Relaxed structures: In0.0625Ga0.9375As/In0.5Ga0.5As0.6875P0.3125 on GaP0.5Sb0.5(001)

Each layer is strained to the substrate's lattice, and an alloy is one quasirandom cell.

Bulk In0.0625Ga0.9375As, strained in its (001) plane (In0.0625Ga0.9375As), relaxed in r2SCAN+rVV10:
{"group": "P-4m2", "cell": {"a": 8.163, "c": 11.189}, "sites": [["As", "4j", 0, 0.25, 0.375], ["As", "4j", 0, 0.261, 0.8678], ["As", "4k", 0.2499, 0.5, 0.125], ["As", "4k", 0.2516, 0.5, 0.6228], ["Ga", "1b", 0.5, 0.5, 0], ["Ga", "1c", 0.5, 0.5, 0.5], ["Ga", "1d", 0, 0, 0.5], ["Ga", "2g", 0, 0.5, 0.4997], ["Ga", "2g", 0, 0.5, 0.9995], ["Ga", "8l", 0.2519, 0.252, 0.2521], ["In", "1a", 0, 0, 0]]}

Bulk In0.5Ga0.5As0.6875P0.3125, strained in its (001) plane (11 As, 8 Ga, 8 In and 5 P atoms), relaxed in r2SCAN+rVV10:
32
Lattice="8.1628 0 0 0 8.1628 0 0 0 11.6545" pbc="T T T"
In 0.041 4.163 0.721
In 0.041 8.076 0.739
Ga 4.041 4.127 0.764
In 4.05 8.133 0.775
As 6.023 4.206 2.182
As 2.141 4.096 2.302
As 6.132 8.042 2.3
As 2.04 8.158 2.42
Ga 2.076 2.079 3.731
In 6.093 2.071 3.692
Ga 6.037 6.093 3.735
Ga 2.115 6.092 3.754
As 8.15 6.026 5.022
As 0.094 2.136 5.141
P 4.083 6.12 5.134
As 3.991 2.026 5.249
Ga 8.148 4.123 6.53
Ga 4.094 4.16 6.513
In 0.029 8.121 6.579
Ga 4.051 8.066 6.56
P 6.119 4.104 7.79
As 2.042 4.199 7.901
P 6.006 8.146 7.897
P 2.154 8.036 8.005
In 6.072 2.077 9.325
In 2.086 2.027 9.368
Ga 2.039 6.128 9.408
In 6.129 6.091 9.379
P 0.108 6.13 10.767
As 8.148 2.029 10.886
As 3.981 6.029 10.891
As 4.091 2.147 11.01

A superlattice of the two layers (42 As, 34 Ga, 14 In and 6 P atoms), relaxed in r2SCAN:
96
Lattice="8.1628 0 0 0 8.1628 0 0 0 34.2657" pbc="T T T"
Ga 4.067 4.135 0.741
In 0.012 8.143 0.713
Ga 4.066 8.102 0.732
Ga 0.018 4.105 0.769
As 6.116 4.09 2.128
As 2.05 4.109 2.163
As 2.129 8.139 2.216
As 6.032 8.154 2.185
Ga 2.065 2.052 3.537
Ga 6.098 2.052 3.53
Ga 6.108 6.111 3.547
Ga 2.056 6.113 3.585
As 8.161 2.039 4.9
As 4.083 2.051 4.941
As 8.156 6.124 4.929
As 4.091 6.113 4.956
Ga 4.085 0.003 6.321
Ga 8.161 0.005 6.308
Ga 4.084 4.079 6.316
Ga 8.16 4.076 6.303
As 2.038 0.002 7.701
As 6.126 0.003 7.704
As 2.049 4.08 7.681
As 6.114 4.079 7.685
Ga 2.052 2.053 9.074
Ga 6.111 2.053 9.074
Ga 2.051 6.111 9.074
Ga 6.111 6.111 9.073
As 8.16 2.117 10.419
As 8.161 6.047 10.423
As 4.083 2.037 10.478
As 4.082 6.128 10.484
Ga 4.083 0.006 11.885
In 8.157 0.004 11.931
Ga 4.083 4.078 11.862
Ga 8.158 4.079 11.865
As 2.042 4.073 13.243
As 6.117 4.078 13.261
As 2.155 0.012 13.377
As 6.003 0.005 13.393
Ga 2.072 2.084 14.706
Ga 6.086 2.082 14.717
Ga 2.075 6.082 14.661
Ga 6.079 6.084 14.7
As 0.002 2.045 16.039
As 0.016 6.116 15.982
As 4.074 2.155 16.139
As 4.054 6.015 16.103
In 0.021 4.109 17.627
Ga 4.059 4.101 17.613
In 0.032 8.132 17.616
In 4.051 8.152 17.599
As 2.154 4.088 19.149
As 6.008 4.173 19.065
As 6.113 8.062 19.152
As 2.053 0.001 19.262
Ga 2.089 2.078 20.583
In 6.079 2.059 20.58
Ga 2.117 6.093 20.593
Ga 6.031 6.096 20.57
As 8.148 6.026 21.855
As 0.102 2.136 21.985
P 4.081 6.122 21.977
As 3.98 2.024 22.119
Ga 8.148 4.125 23.368
Ga 4.093 4.164 23.359
In 0.03 8.119 23.412
Ga 4.048 8.06 23.41
P 6.121 4.106 24.628
As 2.039 4.199 24.742
P 6.01 8.144 24.732
P 2.149 8.035 24.843
In 2.084 2.026 26.205
In 6.073 2.076 26.158
Ga 2.036 6.13 26.239
In 6.132 6.094 26.215
P 0.109 6.132 27.597
As 8.147 2.024 27.722
As 3.981 6.034 27.713
As 4.092 2.142 27.841
Ga 4.042 4.133 29.234
In 0.049 4.165 29.196
In 0.043 8.07 29.229
In 4.057 8.128 29.262
As 6.025 4.222 30.637
As 2.148 4.103 30.771
As 6.135 8.027 30.791
As 2.045 8.152 30.903
In 6.1 2.089 32.125
Ga 2.082 2.086 32.192
Ga 2.122 6.087 32.238
Ga 6.035 6.074 32.228
As 8.159 6 33.507
As 0.088 2.164 33.579
P 4.08 6.11 33.632
As 4.012 2.044 33.686
